Relaxed structures from a DFT study of these cases:
- an N dangling bond (backed by two Si) with added H near the interface of nitrided SiO2 on Si(001)
- an N dangling bond (backed by two Si) near the interface of nitrided SiO2 on Si(001)

They can include metastable forms and reference structures, such as a clean host or a free molecule. Learned potentials proposed many of the starting structures, and made any amorphous part.

A periodic cell (H6N9O79Si169, net moment 1 μB), relaxed in HSE06:
263
Lattice="12.1738 0 0 0 12.1738 0 0.1774 0.0424 29.7856" pbc="T T T"
O 0.74 5.748 0.166
O 4.879 9.831 0.192
O 7.219 2.586 0.341
Si 10.704 11.729 0.348
Si 1.616 0.293 0.383
Si 8.767 3.043 0.58
Si 4.024 5.372 0.583
Si 10.77 7.877 0.622
Si 6.371 10.36 0.63
Si 5.784 1.911 0.686
O 1.29 3.395 0.671
Si 3.429 9.27 0.735
Si 8.499 6.987 0.755
Si 0.074 6.333 1.584
Si 9.797 1.257 1.756
Si 1.413 2.199 1.777
Si 10.946 9.878 1.823
Si 4.859 3.658 1.926
Si 8.616 4.957 1.911
Si 3.757 7.285 1.897
Si 7.354 8.638 1.921
Si 6.105 0.031 2.02
Si 2.424 10.93 1.972
Si 11.645 1.837 3.125
Si 10.563 5.437 3.11
Si 1.84 6.754 3.144
Si 8.03 0.611 3.233
Si 6.741 4.319 3.218
Si 3.084 2.964 3.272
Si 5.561 7.913 3.258
Si 9.17 9.283 3.259
Si 0.601 10.3 3.256
Si 4.24 11.637 3.313
Si 0.04 0.02 4.545
Si 7.383 2.469 4.548
Si 11.06 3.646 4.541
Si 2.434 4.88 4.501
Si 9.86 7.326 4.457
Si 6.151 6.102 4.616
Si 1.254 8.505 4.601
Si 4.901 9.756 4.58
Si 3.704 1.239 4.706
Si 8.581 11.023 4.674
Si 9.21 3.077 5.903
Si 0.667 4.275 5.927
Si 4.273 5.485 5.894
Si 8.031 6.72 5.879
Si 11.604 7.916 5.93
Si 3.091 9.131 5.938
Si 1.839 0.616 5.967
Si 5.579 1.856 5.962
Si 6.725 10.376 5.95
Si 10.433 11.608 5.972
Si 6.145 0.019 7.317
Si 9.809 1.265 7.295
Si 1.265 2.465 7.303
Si 4.92 3.687 7.286
Si 8.604 4.906 7.271
Si 0.05 6.099 7.287
Si 3.695 7.299 7.286
Si 7.378 8.53 7.263
Si 11.023 9.749 7.296
Si 2.476 10.953 7.296
Si 7.988 0.625 8.643
Si 6.755 4.311 8.628
Si 5.541 7.911 8.624
Si 9.185 9.147 8.642
Si 4.304 11.576 8.648
Si 11.622 1.866 8.664
Si 3.098 3.067 8.653
Si 10.412 5.512 8.654
Si 1.874 6.704 8.655
Si 0.673 10.333 8.665
Si 3.689 1.229 9.993
Si 7.372 2.466 9.965
Si 11.034 3.702 10.009
Si 2.51 4.899 10.029
Si 6.154 6.12 10.025
Si 9.79 7.332 10.023
Si 1.264 8.51 10.04
Si 4.906 9.732 9.99
Si 8.582 10.966 10.001
Si 0.066 12.184 9.982
Si 5.534 1.852 11.298
Si 9.196 3.094 11.322
Si 6.735 10.343 11.33
Si 10.428 11.566 11.333
Si 1.876 0.601 11.364
Si 0.686 4.285 11.383
Si 4.33 5.54 11.406
Si 7.976 6.718 11.399
Si 11.603 7.928 11.405
Si 3.09 9.123 11.392
Si 9.844 1.258 12.613
Si 6.087 12.181 12.631
Si 1.316 2.441 12.71
Si 4.992 3.674 12.677
Si 8.592 4.871 12.744
Si 7.344 8.552 12.742
Si 2.428 10.937 12.745
Si 12.22 6.092 12.755
Si 3.714 7.356 12.826
Si 11.003 9.775 12.756
Si 7.967 0.659 13.844
Si 11.652 1.812 14.031
Si 3.194 3.052 14.012
Si 4.276 11.554 14.032
Si 6.776 4.249 14.108
Si 10.419 5.417 14.125
Si 1.83 6.734 14.143
Si 9.165 9.18 14.091
Si 5.572 7.978 14.192
Si 0.617 10.352 14.187
Si 7.416 2.354 15.349
Si 8.538 11.131 15.293
Si 3.761 1.222 15.372
Si 2.526 4.839 15.358
Si 9.791 7.293 15.373
Si 12.193 0.05 15.517
Si 11.047 3.561 15.479
Si 6.169 6.048 15.488
Si 4.967 9.88 15.545
Si 1.185 8.524 15.594
Si 5.764 1.271 16.606
Si 1.87 0.913 16.729
Si 9.371 2.403 16.662
Si 0.883 3.86 16.697
Si 4.173 5.823 16.712
Si 7.931 6.976 16.721
Si 6.631 11.217 16.678
Si 10.122 12.177 16.68
Si 3.193 8.893 16.801
Si 11.378 8.085 16.878
H 10.797 9.456 16.929
O 3.714 7.36 17.009
O 7.242 8.484 17.013
O 1.395 2.399 17.264
H 5.589 1.831 17.972
O 0.723 4.877 17.956
O 2.331 12.147 17.994
O 9.032 3.205 18.096
O 4.232 5.169 18.207
N 9.974 11.348 18.231
N 7.199 10.803 18.339
N 3.017 9.489 18.444
O 0.426 10.468 18.386
Si 7.045 9.102 18.514
Si 1.964 10.797 18.817
Si 8.415 6.686 19.016
O 5.573 8.749 19.038
Si 8.485 11.668 19.081
Si 11.192 7.468 19.232
Si 11.203 10.577 19.199
O 8.204 1.094 19.276
O 8.135 8.277 19.404
Si 8.389 2.696 19.496
Si 0.842 5.223 19.527
O 7.161 5.833 19.549
Si 4.075 8.74 19.61
Si 3.814 5.591 19.721
N 9.955 6.207 19.666
O 0.429 6.79 19.704
O 6.914 3.284 19.875
O 3.723 7.192 19.935
N 10.966 9.018 20.044
O 2.344 4.986 20.065
O 11.886 4.346 20.284
O 1.984 11.045 20.412
O 11.347 11.701 20.379
Si 6.551 4.724 20.539
O 8.771 11.153 20.595
Si 10.371 4.799 20.695
O 4.953 4.918 20.66
N 9.394 3.304 20.788
O 4.038 9.608 20.982
Si 10.094 11.678 21.406
Si 2.918 10.576 21.644
Si 10.733 9.024 21.782
O 7.325 4.979 21.942
O 9.831 0.904 22.065
O 10.497 5.333 22.24
O 9.427 8.202 22.249
Si 9.311 2.401 22.3
O 3.488 11.93 22.309
O 10.482 10.505 22.416
O 12.035 8.486 22.581
O 2.152 9.719 22.766
O 7.854 2.226 23.029
O 5.846 0.508 23.084
H 0.757 1.132 23.081
O 10.382 3.005 23.33
Si 7.043 5.642 23.387
Si 10.987 4.483 23.534
O 5.446 5.542 23.472
O 7.445 7.203 23.537
Si 4.314 0.308 23.568
O 0.419 4.439 23.63
Si 0.934 9.118 23.617
Si 8.741 8.168 23.725
Si 6.988 1.226 23.985
O 2.896 5.252 24.014
O 3.85 1.755 24.166
O 8.377 9.644 24.317
O 7.781 4.773 24.539
O 7.914 0.069 24.578
Si 4.373 5.433 24.641
O 1.399 7.92 24.594
O 0.359 10.281 24.567
Si 1.575 4.651 24.728
H 9.666 7.539 24.661
O 4.175 11.387 24.752
O 10.355 5.028 24.912
O 10.276 11.433 25.095
O 6.183 1.958 25.227
Si 8.721 10.989 25.166
Si 4.627 2.456 25.436
O 4.663 4.076 25.476
O 4.53 6.782 25.516
O 1.891 3.31 25.562
Si 8.961 4.635 25.645
Si 11.65 10.908 25.749
O 1.106 5.666 25.869
O 5.357 9.386 25.92
Si 0.883 7.235 25.965
O 11.488 7.422 26.249
Si 4.361 10.654 26.162
O 9.048 3.146 26.272
Si 5.256 7.858 26.485
O 0.329 12.044 26.507
O 2.981 10.01 26.73
O 8.357 10.773 26.725
O 6.727 7.36 26.846
N 3.781 2.056 26.907
O 8.694 5.649 26.85
O 11.253 9.861 26.905
Si 2.293 2.935 27.087
O 1.678 7.805 27.235
O 9.207 8.185 27.266
Si 10.803 8.391 27.338
O 4.842 11.756 27.264
O 10.801 1.508 27.495
Si 8.142 7 27.508
Si 9.394 2.274 27.602
O 1.159 2.009 27.723
Si 2.859 8.744 27.743
Si 12.239 0.846 27.772
H 7.272 1.349 27.801
O 4.274 7.944 27.77
N 8.236 1.053 27.87
Si 4.209 0.859 28.061
O 2.332 4.231 28.081
Si 8.447 11.555 28.14
O 11.326 8.089 28.821
O 9.531 3.312 28.856
O 9.869 11.342 28.911
O 2.95 0.438 28.991
O 5.346 1.487 29.026
O 7.959 6.774 29.082
O 7.312 10.858 29.056
H 5.105 5.619 29.206
O 2.57 9.187 29.254
N 0.214 0.119 29.359
Si 2.085 4.685 29.635

A periodic cell (H6N9O79Si169, charge -1), relaxed in HSE06:
263
Lattice="12.1738 0 0 0 12.1738 0 0.1774 0.0424 29.7856" pbc="T T T"
O 0.688 5.76 0.174
O 4.823 9.812 0.201
O 7.144 2.578 0.338
Si 10.611 11.705 0.34
Si 1.528 0.255 0.376
Si 8.695 3.021 0.57
Si 3.966 5.345 0.565
Si 10.731 7.878 0.622
Si 6.32 10.354 0.594
Si 5.716 1.877 0.683
O 1.23 3.416 0.704
Si 3.37 9.251 0.729
Si 8.476 6.97 0.777
Si 0.031 6.335 1.589
Si 9.735 1.242 1.756
Si 1.359 2.182 1.76
Si 10.889 9.871 1.829
Si 4.806 3.639 1.919
Si 8.575 4.932 1.917
Si 3.716 7.262 1.885
Si 7.311 8.634 1.903
Si 6.073 0.01 2.018
Si 2.366 10.913 1.974
Si 11.596 1.821 3.115
Si 10.524 5.422 3.11
Si 1.806 6.74 3.144
Si 7.987 0.592 3.24
Si 6.692 4.302 3.212
Si 5.523 7.899 3.242
Si 3.036 2.941 3.264
Si 9.122 9.267 3.258
Si 0.553 10.282 3.26
Si 4.2 11.615 3.3
Si 12.179 0.01 4.54
Si 7.346 2.458 4.545
Si 11.03 3.632 4.537
Si 2.4 4.862 4.494
Si 9.823 7.312 4.454
Si 6.12 6.093 4.606
Si 1.22 8.492 4.6
Si 4.868 9.741 4.571
Si 3.675 1.222 4.695
Si 8.552 11.01 4.677
Si 9.18 3.068 5.897
Si 0.638 4.264 5.924
Si 4.243 5.476 5.883
Si 7.999 6.709 5.875
Si 11.571 7.903 5.927
Si 3.061 9.122 5.932
Si 6.693 10.364 5.944
Si 1.812 0.606 5.959
Si 5.546 1.845 5.957
Si 10.406 11.598 5.971
Si 6.125 0.012 7.31
Si 9.789 1.26 7.29
Si 1.247 2.458 7.297
Si 4.898 3.682 7.278
Si 8.583 4.899 7.266
Si 12.201 6.091 7.283
Si 3.673 7.292 7.277
Si 7.356 8.524 7.257
Si 11.004 9.741 7.293
Si 2.457 10.948 7.289
Si 7.971 0.621 8.637
Si 3.08 3.066 8.648
Si 6.736 4.307 8.621
Si 10.392 5.508 8.649
Si 1.855 6.702 8.648
Si 5.522 7.906 8.615
Si 9.168 9.142 8.636
Si 4.287 11.573 8.64
Si 11.606 1.863 8.659
Si 0.658 10.329 8.659
Si 3.683 1.23 9.984
Si 7.363 2.466 9.957
Si 11.027 3.703 10.004
Si 2.501 4.903 10.023
Si 6.144 6.12 10.017
Si 9.782 7.332 10.017
Si 1.258 8.511 10.034
Si 4.896 9.73 9.98
Si 8.574 10.966 9.993
Si 0.06 12.182 9.976
Si 5.529 1.855 11.291
Si 9.19 3.096 11.313
Si 6.728 10.343 11.319
Si 10.424 11.566 11.326
Si 1.875 0.604 11.355
Si 0.679 4.293 11.378
Si 4.324 5.546 11.4
Si 7.968 6.722 11.391
Si 11.598 7.932 11.399
Si 3.087 9.126 11.386
Si 9.847 1.262 12.602
Si 6.086 12.182 12.619
Si 1.325 2.449 12.696
Si 4.996 3.683 12.667
Si 8.596 4.879 12.733
Si 7.347 8.56 12.733
Si 2.437 10.944 12.739
Si 12.225 6.105 12.753
Si 3.721 7.365 12.823
Si 11.006 9.78 12.753
Si 7.969 0.66 13.826
Si 11.664 1.822 14.012
Si 3.202 3.06 14.002
Si 4.285 11.56 14.032
Si 6.782 4.263 14.097
Si 10.421 5.435 14.117
Si 1.84 6.747 14.141
Si 9.167 9.189 14.086
Si 5.582 7.994 14.19
Si 0.63 10.359 14.178
Si 7.426 2.362 15.322
Si 2.55 4.852 15.349
Si 8.555 11.147 15.286
Si 3.779 1.235 15.365
Si 9.793 7.308 15.376
Si 12.216 0.065 15.497
Si 11.07 3.577 15.453
Si 6.191 6.068 15.482
Si 1.212 8.543 15.593
Si 4.994 9.9 15.554
Si 5.783 1.293 16.6
Si 9.388 2.425 16.617
Si 10.151 0.023 16.659
Si 1.887 0.927 16.72
Si 0.905 3.877 16.681
Si 4.201 5.84 16.705
Si 7.937 7.004 16.739
Si 6.665 11.246 16.69
Si 3.225 8.912 16.814
Si 11.4 8.107 16.858
H 10.813 9.478 16.896
O 3.735 7.375 16.999
O 7.239 8.51 17.03
O 1.406 2.413 17.249
O 0.763 4.904 17.931
H 5.607 1.869 17.959
O 9.034 3.274 18.012
O 2.347 12.163 17.982
O 4.288 5.196 18.201
N 10.025 11.372 18.209
O 0.483 10.431 18.343
N 7.258 10.848 18.347
Si 7.084 9.15 18.532
N 3.068 9.514 18.452
Si 2.001 10.812 18.818
Si 8.452 6.73 19.031
O 5.623 8.82 19.093
Si 8.55 11.732 19.073
O 8.259 1.161 19.192
Si 11.235 7.5 19.208
Si 11.258 10.566 19.155
Si 8.429 2.764 19.432
O 8.194 8.328 19.396
Si 0.899 5.268 19.5
O 7.208 5.904 19.614
N 10.008 6.247 19.635
Si 4.116 8.785 19.646
Si 3.871 5.625 19.716
O 0.486 6.836 19.656
O 6.963 3.35 19.826
O 3.783 7.225 19.927
O 2.396 5.026 20.036
N 10.989 9.033 20.025
O 11.953 4.401 20.268
O 11.48 11.682 20.312
O 2.025 11.084 20.403
Si 6.594 4.754 20.564
O 8.873 11.3 20.603
N 9.482 3.357 20.68
Si 10.432 4.847 20.661
O 4.994 4.946 20.659
O 4.035 9.637 21.02
Si 10.258 11.743 21.367
Si 2.895 10.596 21.684
Si 10.716 9.043 21.768
O 10.23 1.015 21.973
O 7.334 4.966 21.981
Si 9.425 2.395 22.147
O 10.535 5.377 22.205
O 9.359 8.289 22.204
O 10.558 10.546 22.377
O 3.409 11.922 22.427
O 7.918 1.988 22.532
O 11.967 8.446 22.603
O 2.068 9.685 22.715
O 5.838 0.351 23.001
O 10.26 3.092 23.32
Si 7.035 5.643 23.426
Si 10.99 4.514 23.512
O 7.393 7.231 23.498
O 0.422 4.402 23.571
O 5.456 5.465 23.574
Si 0.88 9.102 23.619
Si 4.364 0.19 23.666
Si 7.002 1.269 23.682
Si 8.661 8.239 23.682
O 2.928 5.106 24.092
O 8.298 9.729 24.244
O 7.92 0.198 24.495
O 3.994 1.523 24.482
O 6.314 2.399 24.555
O 7.863 4.851 24.555
H 9.601 7.632 24.621
O 1.361 7.923 24.606
O 0.313 10.275 24.564
Si 1.542 4.576 24.728
O 4.281 11.123 24.711
Si 4.396 5.296 24.763
O 10.416 5.059 24.913
Si 8.658 11.081 25.094
O 10.238 11.451 25.059
Si 4.923 2.359 25.636
O 1.71 3.241 25.591
O 4.486 6.706 25.574
O 4.698 4.013 25.674
Si 9.026 4.651 25.652
Si 11.597 10.918 25.735
O 1.03 5.644 25.806
Si 0.833 7.204 25.957
O 5.391 9.285 26.085
Si 4.36 10.548 26.199
O 9.085 3.155 26.264
O 11.441 7.435 26.25
O 0.283 12.04 26.511
H 5.876 1.769 26.623
Si 5.223 7.743 26.568
O 2.963 9.879 26.712
O 8.283 10.835 26.654
O 8.788 5.642 26.887
O 6.689 7.2 26.9
O 11.175 9.878 26.894
N 3.622 2.05 27.001
Si 2.185 2.898 27.105
O 1.627 7.718 27.254
O 9.141 8.198 27.272
Si 10.743 8.404 27.328
O 4.72 11.709 27.275
O 10.708 1.432 27.518
Si 8.14 6.956 27.527
H 7.2 1.345 27.621
Si 9.338 2.259 27.593
Si 12.167 0.823 27.788
O 1.024 2.031 27.819
O 4.22 7.826 27.846
Si 2.818 8.649 27.756
N 8.151 1.069 27.855
Si 4.085 0.837 28.058
O 2.185 4.252 28.061
Si 8.36 11.569 28.097
O 11.262 8.108 28.82
O 9.48 3.288 28.86
O 9.757 11.329 28.919
O 2.845 0.321 28.997
O 7.227 10.837 29.002
O 5.216 1.382 29.104
O 7.966 6.733 29.103
H 5.075 5.587 29.213
O 2.513 9.14 29.256
N 12.298 0.068 29.371
Si 2.01 4.679 29.611
